Relaxed structures from a DFT study of S substituting for Si at the metastable form of the coincidence interface of tetragonal MoSi2(110) with O-terminated α-quartz SiO2(0001)

They can include metastable forms and reference structures, such as a clean host or a free molecule. Learned potentials proposed many of the starting structures, and made any amorphous part.

A slab (Mo47O84SSi128, net moment 3.6 μB), relaxed in r2SCAN with the first 48 atoms held:
260
Lattice="13.5521 0 0 6.7438 11.755 0 0 0 35.91" pbc="T T F"
Si 11.629 4.915 14.984
Si 16.412 6.561 15.229
Si 6.897 3.696 15.343
Si 12.889 10.057 15.307
Si 10.749 0.169 15.443
Si 2.037 1.526 15.464
O 11.441 3.391 15.498
Si 7.869 8.209 15.552
O 16.243 5.187 16.089
O 13.506 8.804 16.125
O 2.252 0.127 16.235
O 16.265 7.817 16.206
O 7.321 2.45 16.288
O 6.627 4.956 16.338
O 11.479 5.898 16.261
O 17.121 10.687 16.451
O 12.354 11.065 16.483
O 11.217 1.247 16.599
O 8.364 7.029 16.608
O 7.086 9.258 16.568
O 1.825 2.641 16.655
Si 11.406 2.902 17.094
Si 16.162 5.183 17.779
Si 13.852 8.949 17.808
Si 11.579 5.293 17.901
Si 15.999 10.393 17.863
Si 7.041 2.45 17.971
Si 7.023 5.032 18.02
Si 9.335 6.453 18.048
Si 6.999 10.368 17.986
Si 11.564 10.442 18.001
Si 2.583 2.683 18.193
Mo 13.804 3.891 18.23
Mo 16.165 7.792 18.203
Mo 9.335 11.605 18.162
Mo 18.325 11.553 18.248
Mo 4.813 3.811 18.348
Mo 9.316 3.824 18.268
Si 13.864 6.447 18.31
Mo 7.016 7.773 18.266
Mo 11.55 7.816 18.341
Mo 13.792 11.643 18.301
Si 9.194 1.23 18.445
Si 4.851 1.255 18.372
Si 4.839 6.353 18.38
Si 9.421 9.106 18.389
Si 18.327 9.046 18.489
Si 13.203 1.589 18.633
O 3.883 2.498 6.498
O 10.236 9.237 6.722
O 4.847 1.263 6.787
O 8.737 5.083 6.783
O 5.329 7.554 6.795
O 12.91 1.066 6.859
O 15.032 11.206 6.994
O 15.057 5.229 7.104
O 7.735 10.997 7.83
Si 4.483 2.301 7.989
O 8.231 6.041 7.981
O 17.542 9.391 7.969
Si 13.52 0.511 8.24
Si 9.96 9.831 8.201
O 15.642 4.261 8.252
Si 9.052 4.679 8.317
Si 5.044 8.122 8.28
O 9.097 11.271 8.27
O 16.185 9.05 8.381
Si 15.354 10.523 8.403
O 5.633 3.256 8.569
Si 14.589 5.441 8.642
O 10.537 4.721 8.89
O 6.376 8.697 8.984
O 9.104 8.715 9.006
O 11.324 10.265 8.961
O 12.277 0.007 9.148
O 14.402 1.548 9.117
O 8.248 3.499 9.056
O 13.101 5.117 9.102
O 3.6 1.773 9.21
O 14.002 10.1 9.202
O 4.311 7.109 9.308
O 16.296 11.525 9.266
O 15.155 6.666 9.515
Si 6.76 3.43 9.706
Si 7.73 8.613 9.85
Si 11.732 4.973 9.938
Si 2.19 1.686 9.991
Si 12.584 10.152 9.962
Si 17.696 11.65 10.051
Si 16.591 6.887 10.26
O 6.504 4.806 10.512
O 7.72 7.203 10.639
O 6.719 2.169 10.705
O 2.066 3.098 10.772
O 11.419 6.328 10.764
O 12.419 8.804 10.839
O 10.794 1.249 10.925
O 11.861 3.713 10.942
O 7.77 9.832 10.925
O 3.319 5.497 11.05
O 17.889 10.365 11.033
O 12.562 11.431 10.964
O 2.283 0.477 11.073
O 16.436 8.122 11.303
Si 7.166 5.937 11.452
Si 6.375 0.978 11.726
Si 11.921 7.545 11.7
Si 11.227 2.506 11.811
Si 2.563 4.262 11.754
Si 8.366 10.993 11.862
Si 17.18 9.345 12.06
O 8.472 5.299 12.174
O 14.733 4.816 12.39
O 7.762 0.605 12.496
O 6.014 6.39 12.493
O 9.907 3.072 12.573
O 13.176 7.022 12.58
O 10.683 8.016 12.655
O 7.104 11.534 12.724
O 5.236 1.491 12.769
O 3.618 3.658 12.813
O 9.529 10.408 12.839
O 12.353 1.99 12.864
O 16.08 10.187 12.912
O 18.323 8.711 13.034
Si 9.235 4.38 13.247
Si 14.056 5.914 13.349
Si 5.429 7.358 13.64
Si 15.216 11.385 13.56
Si 13.136 0.826 13.657
Si 4.445 2.579 13.665
Si 10.252 9.216 13.651
O 10.439 5.234 13.93
O 15.244 6.667 14.124
O 13.086 5.095 14.349
O 8.138 3.957 14.356
O 11.607 9.699 14.395
O 9.471 0.506 14.526
O 4.319 6.571 14.508
O 14.038 10.762 14.459
O 18.806 11.71 14.535
O 14.227 1.551 14.611
O 3.371 1.828 14.618
O 5.53 3.379 14.559
O 6.722 7.722 14.56
O 9.173 8.721 14.78
Mo 1.443 1.856 20.424
Si 8.217 3.175 20.431
Si 10.452 4.475 20.375
Si 14.955 4.503 20.421
Si 14.996 7.119 20.446
Si 12.708 8.432 20.437
Si 8.195 11.011 20.417
Si 12.713 10.994 20.433
Si 17.191 11.009 20.417
Si 3.675 0.537 20.474
Si 8.173 0.524 20.536
Mo 10.476 1.849 20.518
Mo 5.931 1.859 20.546
Si 3.691 3.2 20.49
Si 12.692 3.279 20.451
Si 5.944 4.45 20.456
Mo 3.679 5.804 20.537
Mo 8.198 5.799 20.469
Mo 12.718 5.817 20.493
Si 5.953 7.088 20.498
Si 10.467 7.107 20.464
Si 8.159 8.386 20.457
Si 17.175 8.395 20.547
Mo 5.943 9.702 20.541
Mo 14.969 9.704 20.543
Si 12.714 0.45 20.598
Mo 10.432 9.722 20.553
Si 4.828 1.217 22.728
Si 9.358 1.221 22.711
Si 13.865 1.234 22.741
Si 2.542 2.524 22.72
Mo 9.338 3.825 22.74
Mo 13.846 3.825 22.729
Si 7.08 5.136 22.71
Si 11.59 5.149 22.727
Si 4.791 6.43 22.728
Si 9.308 6.428 22.689
Si 13.825 6.454 22.718
Mo 11.581 7.755 22.744
Si 9.32 9.058 22.725
Si 13.845 9.066 22.732
Si 18.36 9.057 22.741
Si 16.076 10.351 22.745
Si 7.072 2.516 22.754
Si 11.586 2.526 22.762
Mo 4.808 3.824 22.754
Si 16.1 5.141 22.752
Mo 7.06 7.739 22.756
Mo 16.095 7.741 22.777
Si 7.059 10.347 22.761
Si 11.579 10.36 22.767
Mo 9.293 11.684 22.754
Mo 13.826 11.671 22.787
Mo 18.342 11.668 22.768
Si 10.457 7.116 24.915
Si 3.672 0.537 24.984
Si 12.706 0.543 25.024
Si 8.209 0.581 25.037
Mo 1.43 1.878 24.99
Mo 5.939 1.87 25.026
Mo 10.484 1.873 25.045
Si 3.689 3.18 25.047
Si 8.224 3.178 24.985
Si 5.908 4.447 24.972
Si 10.461 4.489 25.014
Si 14.964 4.503 25.014
Mo 3.68 5.779 25.003
Mo 8.192 5.779 24.99
Mo 12.703 5.813 24.992
Si 5.936 7.087 25.009
Si 14.975 7.138 25.031
Si 8.172 8.381 25.008
Si 17.232 8.41 24.992
Mo 5.927 9.702 24.983
Mo 10.423 9.7 24.991
Mo 14.968 9.723 25.019
Si 8.171 11.001 25.022
Si 17.217 11.01 25.047
Si 12.712 3.206 25.059
Si 12.729 8.43 25.067
Si 12.709 11.001 25.073
Si 13.794 1.397 27.139
Si 4.744 1.095 27.246
Si 2.577 2.337 27.229
Si 7.123 2.558 27.236
Mo 9.366 3.859 27.163
Mo 13.885 3.912 27.21
Si 6.98 5.059 27.151
Si 9.409 6.452 27.154
Mo 7.075 7.643 27.153
Mo 11.568 7.773 27.196
Mo 16.14 7.808 27.197
Si 7.039 10.117 27.243
Mo 9.209 11.603 27.204
Mo 18.369 11.673 27.243
Mo 4.798 3.757 27.28
Si 11.641 5.172 27.328
Si 16.156 5.318 27.278
Si 4.805 6.417 27.286
Si 13.901 6.477 27.296
Si 9.318 9.009 27.278
Si 18.411 8.98 27.25
Si 11.457 10.338 27.317
Si 16.059 10.412 27.279
Mo 13.801 11.716 27.259
Si 9.362 1.228 27.43
Mo 11.536 2.562 27.458
Mo 13.795 9.131 27.636
S 8.181 5.767 28.895
Si 7.083 11.721 28.927
Si 2.475 3.786 28.973
Si 5.884 1.887 29.105
Si 12.744 7.259 29.342
Si 14.973 7.787 29.408

A slab (Mo47O84SSi128, net moment 3.6 μB), relaxed in r2SCAN with the first 48 atoms held:
260
Lattice="13.5521 0 0 6.7438 11.755 0 0 0 35.91" pbc="T T F"
Si 11.629 4.915 14.984
Si 16.412 6.561 15.229
Si 6.897 3.696 15.343
Si 12.889 10.057 15.307
Si 10.749 0.169 15.443
Si 2.037 1.526 15.464
O 11.441 3.391 15.498
Si 7.869 8.209 15.552
O 16.243 5.187 16.089
O 13.506 8.804 16.125
O 2.252 0.127 16.235
O 16.265 7.817 16.206
O 7.321 2.45 16.288
O 6.627 4.956 16.338
O 11.479 5.898 16.261
O 17.121 10.687 16.451
O 12.354 11.065 16.483
O 11.217 1.247 16.599
O 8.364 7.029 16.608
O 7.086 9.258 16.568
O 1.825 2.641 16.655
Si 11.406 2.902 17.094
Si 16.162 5.183 17.779
Si 13.852 8.949 17.808
Si 11.579 5.293 17.901
Si 15.999 10.393 17.863
Si 7.041 2.45 17.971
Si 7.023 5.032 18.02
Si 9.335 6.453 18.048
Si 6.999 10.368 17.986
Si 11.564 10.442 18.001
Si 2.583 2.683 18.193
Mo 13.804 3.891 18.23
Mo 16.165 7.792 18.203
Mo 9.335 11.605 18.162
Mo 18.325 11.553 18.248
Mo 4.813 3.811 18.348
Mo 9.316 3.824 18.268
Si 13.864 6.447 18.31
Mo 7.016 7.773 18.266
Mo 11.55 7.816 18.341
Mo 13.792 11.643 18.301
Si 9.194 1.23 18.445
Si 4.851 1.255 18.372
Si 4.839 6.353 18.38
Si 9.421 9.106 18.389
Si 18.327 9.046 18.489
Si 13.203 1.589 18.633
O 3.88 2.503 6.499
O 10.237 9.241 6.722
O 4.844 1.268 6.786
O 8.74 5.08 6.781
O 5.33 7.555 6.795
O 12.908 1.069 6.859
O 15.032 11.206 6.994
O 15.056 5.23 7.104
O 7.734 10.999 7.83
Si 4.482 2.304 7.989
O 8.234 6.041 7.977
O 17.542 9.392 7.969
Si 13.519 0.513 8.24
Si 9.96 9.835 8.201
O 15.641 4.262 8.252
Si 9.053 4.679 8.316
Si 5.044 8.123 8.28
O 9.097 11.275 8.269
O 16.186 9.05 8.383
Si 15.353 10.524 8.404
O 5.633 3.259 8.568
Si 14.589 5.443 8.642
O 10.537 4.72 8.892
O 6.376 8.698 8.984
O 9.104 8.717 9.005
O 11.324 10.267 8.962
O 12.277 0.008 9.148
O 14.401 1.55 9.117
O 8.247 3.5 9.056
O 13.101 5.119 9.103
O 3.6 1.776 9.211
O 14.002 10.1 9.203
O 4.312 7.109 9.308
O 16.296 11.526 9.266
O 15.156 6.667 9.515
Si 6.76 3.431 9.705
Si 7.731 8.614 9.849
Si 11.732 4.973 9.939
Si 2.19 1.686 9.991
Si 12.584 10.152 9.962
Si 17.696 11.651 10.051
Si 16.592 6.887 10.26
O 6.504 4.807 10.513
O 7.722 7.202 10.635
O 6.718 2.169 10.703
O 2.065 3.098 10.774
O 11.418 6.327 10.766
O 12.418 8.803 10.838
O 10.794 1.249 10.926
O 11.862 3.713 10.942
O 7.772 9.831 10.926
O 3.319 5.496 11.048
O 17.89 10.365 11.033
O 12.563 11.43 10.966
O 2.283 0.476 11.072
O 16.438 8.122 11.304
Si 7.166 5.938 11.452
Si 6.374 0.979 11.725
Si 11.92 7.546 11.7
Si 11.227 2.506 11.811
Si 2.562 4.263 11.755
Si 8.366 10.994 11.862
Si 17.18 9.345 12.06
O 8.471 5.301 12.176
O 14.732 4.819 12.388
O 7.761 0.608 12.498
O 6.013 6.394 12.49
O 9.906 3.074 12.572
O 13.174 7.024 12.582
O 10.682 8.018 12.654
O 7.102 11.535 12.723
O 5.233 1.492 12.767
O 3.616 3.66 12.815
O 9.528 10.41 12.841
O 12.351 1.99 12.865
O 16.078 10.189 12.91
O 18.321 8.714 13.037
Si 9.235 4.381 13.247
Si 14.055 5.915 13.349
Si 5.428 7.36 13.64
Si 15.215 11.387 13.56
Si 13.136 0.827 13.657
Si 4.444 2.58 13.665
Si 10.251 9.217 13.651
O 10.439 5.234 13.931
O 15.244 6.667 14.124
O 13.086 5.095 14.348
O 8.139 3.956 14.357
O 11.606 9.699 14.395
O 9.471 0.506 14.526
O 4.319 6.571 14.507
O 14.037 10.762 14.459
O 18.806 11.709 14.536
O 14.227 1.551 14.611
O 3.371 1.828 14.618
O 5.531 3.379 14.558
O 6.721 7.722 14.56
O 9.173 8.722 14.78
Mo 1.443 1.856 20.424
Si 8.219 3.176 20.433
Si 10.451 4.475 20.377
Si 14.953 4.501 20.422
Si 14.995 7.119 20.444
Si 12.706 8.431 20.438
Si 8.194 11.011 20.415
Si 12.713 10.993 20.43
Si 17.192 11.009 20.416
Si 3.674 0.537 20.473
Si 8.175 0.525 20.535
Mo 10.477 1.847 20.519
Mo 5.933 1.86 20.544
Si 3.692 3.2 20.492
Si 12.69 3.278 20.452
Si 5.947 4.452 20.456
Mo 3.68 5.803 20.536
Mo 8.199 5.799 20.472
Mo 12.716 5.815 20.493
Si 5.955 7.088 20.501
Si 10.465 7.106 20.466
Si 8.158 8.385 20.46
Si 17.176 8.394 20.545
Mo 5.942 9.704 20.541
Mo 14.968 9.705 20.539
Si 12.713 0.452 20.6
Mo 10.43 9.721 20.554
Si 4.828 1.217 22.721
Si 9.359 1.224 22.715
Si 13.864 1.235 22.745
Si 2.54 2.524 22.718
Mo 9.338 3.822 22.743
Mo 13.844 3.822 22.728
Si 7.08 5.138 22.718
Si 11.588 5.147 22.73
Si 16.098 5.141 22.746
Si 4.793 6.431 22.73
Si 9.304 6.426 22.701
Si 13.824 6.45 22.715
Mo 11.579 7.753 22.745
Si 9.32 9.056 22.729
Si 13.846 9.064 22.726
Si 18.363 9.056 22.741
Si 16.08 10.35 22.738
Si 7.072 2.52 22.754
Si 11.583 2.526 22.768
Mo 4.812 3.821 22.755
Mo 7.059 7.742 22.762
Mo 16.094 7.743 22.766
Si 7.059 10.346 22.763
Si 11.58 10.358 22.762
Mo 9.291 11.683 22.752
Mo 13.826 11.672 22.782
Mo 18.343 11.669 22.773
Si 10.451 7.108 24.934
Si 3.664 0.534 24.958
Si 12.703 0.546 25.03
Si 8.214 0.573 25.023
Mo 1.429 1.879 24.996
Mo 5.938 1.865 25.022
Si 3.681 3.189 25.027
Si 8.226 3.193 24.978
Si 5.91 4.471 25.007
Si 10.454 4.492 25.032
Si 14.961 4.498 25.009
Mo 3.669 5.789 24.981
Mo 8.189 5.785 25
Mo 12.703 5.808 24.988
Si 5.944 7.08 25.023
Si 14.973 7.134 25.016
Si 8.181 8.371 25.022
Si 12.731 8.425 25.046
Si 17.236 8.41 24.984
Mo 5.932 9.697 24.99
Mo 10.432 9.703 24.988
Mo 14.973 9.714 25.003
Si 8.174 11.002 25.028
Si 17.218 11.008 25.045
Mo 10.477 1.878 25.059
Si 12.7 3.201 25.077
Si 12.715 10.991 25.06
Si 13.797 1.395 27.148
Si 4.732 1.105 27.19
Si 2.6 2.335 27.243
Si 7.116 2.57 27.176
Mo 4.776 3.767 27.21
Mo 9.346 3.852 27.203
Mo 13.889 3.909 27.215
Si 9.416 6.44 27.203
Mo 7.078 7.629 27.228
Mo 11.581 7.777 27.192
Mo 16.139 7.804 27.182
Si 7.042 10.119 27.238
Mo 9.218 11.599 27.209
Mo 13.797 11.686 27.223
Mo 18.367 11.667 27.242
Si 6.989 5.047 27.255
Si 11.641 5.162 27.331
Si 16.143 5.303 27.256
Si 4.785 6.412 27.253
Si 13.902 6.469 27.283
Si 9.346 9.015 27.271
Si 18.398 8.991 27.26
Si 11.478 10.347 27.317
Si 16.058 10.41 27.269
Si 9.359 1.225 27.427
Mo 11.548 2.555 27.519
Mo 13.805 9.129 27.603
S 5.914 1.842 28.932
Si 7.069 11.714 28.93
Si 2.486 3.794 28.978
Si 8.153 5.92 29.067
Si 12.748 7.27 29.329
Si 14.981 7.76 29.385

A slab (Mo47O84SSi128, net moment 3.6 μB), relaxed in r2SCAN with the first 48 atoms held:
260
Lattice="13.5521 0 0 6.7438 11.755 0 0 0 35.91" pbc="T T F"
Si 11.629 4.915 14.984
Si 16.412 6.561 15.229
Si 6.897 3.696 15.343
Si 12.889 10.057 15.307
Si 10.749 0.169 15.443
Si 2.037 1.526 15.464
O 11.441 3.391 15.498
Si 7.869 8.209 15.552
O 16.243 5.187 16.089
O 13.506 8.804 16.125
O 2.252 0.127 16.235
O 16.265 7.817 16.206
O 7.321 2.45 16.288
O 6.627 4.956 16.338
O 11.479 5.898 16.261
O 17.121 10.687 16.451
O 12.354 11.065 16.483
O 11.217 1.247 16.599
O 8.364 7.029 16.608
O 7.086 9.258 16.568
O 1.825 2.641 16.655
Si 11.406 2.902 17.094
Si 16.162 5.183 17.779
Si 13.852 8.949 17.808
Si 11.579 5.293 17.901
Si 15.999 10.393 17.863
Si 7.041 2.45 17.971
Si 7.023 5.032 18.02
Si 9.335 6.453 18.048
Si 6.999 10.368 17.986
Si 11.564 10.442 18.001
Si 2.583 2.683 18.193
Mo 13.804 3.891 18.23
Mo 16.165 7.792 18.203
Mo 9.335 11.605 18.162
Mo 18.325 11.553 18.248
Mo 4.813 3.811 18.348
Mo 9.316 3.824 18.268
Si 13.864 6.447 18.31
Mo 7.016 7.773 18.266
Mo 11.55 7.816 18.341
Mo 13.792 11.643 18.301
Si 9.194 1.23 18.445
Si 4.851 1.255 18.372
Si 4.839 6.353 18.38
Si 9.421 9.106 18.389
Si 18.327 9.046 18.489
Si 13.203 1.589 18.633
O 3.882 2.498 6.5
O 10.236 9.239 6.722
O 4.846 1.262 6.788
O 8.739 5.081 6.782
O 5.329 7.554 6.795
O 12.907 1.067 6.86
O 15.031 11.204 6.994
O 15.058 5.229 7.103
O 7.735 10.998 7.829
Si 4.483 2.301 7.99
O 8.233 6.04 7.98
O 17.542 9.39 7.969
Si 13.52 0.512 8.24
Si 9.96 9.832 8.201
O 15.642 4.261 8.252
Si 9.053 4.678 8.317
Si 5.044 8.122 8.279
O 9.098 11.273 8.269
O 16.185 9.049 8.382
Si 15.354 10.523 8.403
O 5.634 3.256 8.569
Si 14.589 5.441 8.641
O 10.538 4.72 8.891
O 6.376 8.696 8.983
O 9.104 8.716 9.006
O 11.325 10.264 8.961
O 12.278 0.006 9.148
O 14.402 1.548 9.117
O 8.248 3.498 9.056
O 13.101 5.117 9.101
O 3.601 1.773 9.211
O 14.003 10.1 9.203
O 4.312 7.108 9.307
O 16.296 11.525 9.265
O 15.155 6.665 9.515
Si 6.761 3.43 9.706
Si 7.73 8.614 9.849
Si 11.732 4.973 9.938
Si 2.19 1.686 9.991
Si 12.584 10.152 9.962
Si 17.696 11.651 10.051
Si 16.591 6.887 10.26
O 6.505 4.807 10.511
O 7.721 7.203 10.639
O 6.719 2.17 10.706
O 2.066 3.099 10.772
O 11.419 6.328 10.763
O 12.419 8.805 10.84
O 10.794 1.25 10.924
O 11.862 3.714 10.943
O 7.77 9.833 10.924
O 3.319 5.497 11.05
O 17.889 10.366 11.033
O 12.562 11.431 10.963
O 2.282 0.478 11.073
O 16.437 8.122 11.303
Si 7.166 5.937 11.452
Si 6.375 0.978 11.726
Si 11.921 7.545 11.7
Si 11.227 2.506 11.811
Si 2.563 4.261 11.754
Si 8.366 10.993 11.862
Si 17.18 9.345 12.06
O 8.472 5.298 12.174
O 14.733 4.815 12.39
O 7.762 0.604 12.496
O 6.014 6.39 12.493
O 9.907 3.071 12.574
O 13.176 7.021 12.58
O 10.684 8.015 12.656
O 7.104 11.533 12.725
O 5.236 1.49 12.77
O 3.618 3.658 12.813
O 9.529 10.407 12.839
O 12.353 1.989 12.864
O 16.08 10.186 12.913
O 18.323 8.711 13.034
Si 9.235 4.379 13.247
Si 14.056 5.914 13.349
Si 5.429 7.358 13.639
Si 15.216 11.385 13.561
Si 13.136 0.826 13.658
Si 4.445 2.579 13.665
Si 10.252 9.216 13.651
O 10.439 5.234 13.93
O 15.244 6.667 14.123
O 13.087 5.095 14.349
O 8.138 3.957 14.356
O 11.607 9.699 14.395
O 9.471 0.506 14.526
O 4.319 6.571 14.508
O 14.038 10.762 14.459
O 18.806 11.709 14.536
O 14.227 1.551 14.611
O 3.371 1.828 14.618
O 5.53 3.379 14.559
O 6.722 7.722 14.56
O 9.173 8.722 14.78
Mo 1.442 1.856 20.425
Si 8.217 3.176 20.431
Si 10.449 4.474 20.375
Si 14.954 4.502 20.42
Si 14.997 7.12 20.444
Si 12.706 8.432 20.437
Si 8.194 11.011 20.418
Si 12.713 10.994 20.432
Si 17.192 11.008 20.418
Si 3.674 0.537 20.474
Si 8.174 0.525 20.536
Mo 10.477 1.845 20.519
Mo 5.931 1.86 20.545
Si 3.692 3.2 20.492
Si 12.691 3.277 20.451
Si 5.945 4.452 20.458
Mo 3.679 5.805 20.538
Mo 8.197 5.799 20.471
Mo 12.717 5.815 20.487
Si 5.954 7.088 20.502
Si 10.464 7.107 20.464
Si 8.157 8.385 20.46
Si 17.177 8.395 20.544
Mo 5.941 9.704 20.543
Mo 14.97 9.704 20.543
Si 12.712 0.451 20.6
Mo 10.43 9.722 20.552
Si 4.828 1.218 22.723
Si 9.358 1.224 22.715
Si 13.864 1.233 22.743
Si 2.54 2.522 22.721
Mo 9.337 3.821 22.739
Mo 13.845 3.823 22.727
Si 7.08 5.138 22.718
Si 11.583 5.145 22.707
Si 16.101 5.139 22.749
Si 4.793 6.43 22.735
Si 9.305 6.428 22.694
Si 13.822 6.452 22.705
Mo 11.58 7.753 22.739
Si 9.32 9.056 22.727
Si 13.845 9.069 22.729
Si 18.361 9.054 22.744
Si 16.075 10.353 22.746
Si 7.072 2.518 22.753
Si 11.583 2.524 22.768
Mo 4.808 3.825 22.759
Mo 7.056 7.743 22.765
Mo 16.097 7.743 22.774
Si 7.058 10.343 22.767
Si 11.579 10.361 22.762
Mo 9.29 11.684 22.754
Mo 13.827 11.672 22.783
Mo 18.342 11.666 22.777
Si 10.457 7.109 24.931
Si 3.671 0.537 24.978
Si 12.704 0.541 25.031
Si 8.209 0.581 25.037
Mo 1.426 1.877 24.996
Mo 5.935 1.875 25.015
Si 3.689 3.175 25.041
Si 8.222 3.195 24.993
Si 5.915 4.456 25
Si 10.453 4.498 25.01
Si 14.964 4.49 25.009
Mo 3.675 5.779 25.007
Mo 8.195 5.788 24.986
Mo 12.705 5.803 24.969
Si 5.942 7.076 25.036
Si 14.987 7.143 24.977
Si 8.183 8.37 25.025
Si 12.726 8.442 25.047
Si 17.236 8.413 25.008
Mo 5.929 9.689 24.997
Mo 10.431 9.704 24.98
Mo 14.956 9.721 25.026
Si 8.177 10.996 25.025
Si 17.217 11.01 25.049
Mo 10.481 1.885 25.057
Si 12.704 3.197 25.072
Si 12.712 11.006 25.062
Si 13.794 1.395 27.15
Si 13.883 6.476 27.087
Si 4.758 1.085 27.214
Si 2.579 2.331 27.235
Si 7.118 2.55 27.201
Mo 9.361 3.873 27.2
Mo 13.876 3.92 27.226
Si 7.01 5.041 27.188
Si 9.444 6.474 27.195
Mo 7.092 7.621 27.24
Mo 11.644 7.768 27.166
Mo 16.087 7.81 27.186
Si 7.042 10.109 27.242
Mo 9.228 11.591 27.204
Mo 13.807 11.717 27.245
Mo 18.374 11.666 27.24
Mo 4.794 3.745 27.287
Si 11.637 5.168 27.309
Si 16.147 5.322 27.283
Si 4.766 6.421 27.301
Si 9.377 9.012 27.269
Si 18.386 8.988 27.282
Si 11.506 10.328 27.301
Si 16.056 10.422 27.266
Si 9.374 1.232 27.427
Mo 11.546 2.564 27.516
Mo 13.853 9.12 27.776
Si 7.098 11.702 28.927
Si 2.466 3.791 28.977
Si 8.154 5.861 29.028
Si 5.879 1.927 29.081
Si 12.796 6.91 29.31
S 14.877 7.883 29.46
